Relaxed structures: BN on MoSTe

In the stack, the two sheets are strained by up to about 3% to share a cell.

The stack (B7Mo4N7S4Te4), relaxed in r2SCAN+rVV10:
26
Lattice="6.6626 0 0 -3.3313 5.77 0 0 0 21.1043" pbc="T T F"
S 0 1.923 6.992
S 3.331 1.923 6.991
S -1.666 4.808 6.992
S 1.666 4.808 6.992
Mo 0 0 8.468
Mo 3.332 0 8.468
Mo -1.666 2.885 8.468
Mo 1.666 2.885 8.468
Te -0.001 1.924 10.369
Te 3.332 1.923 10.369
Te -1.665 4.808 10.369
Te 1.665 4.808 10.369
B 0.31 0.17 14.106
N 3.165 0.719 14.103
B 4.593 0.994 14.102
N 0.786 1.544 14.106
B 2.214 1.818 14.104
N 5.069 2.368 14.101
B -0.165 2.643 14.103
N 2.689 3.192 14.102
B 4.117 3.468 14.104
N 0.31 4.016 14.103
B 1.738 4.292 14.103
N -2.07 4.841 14.109
B -0.642 5.115 14.105
N 2.214 5.666 14.104
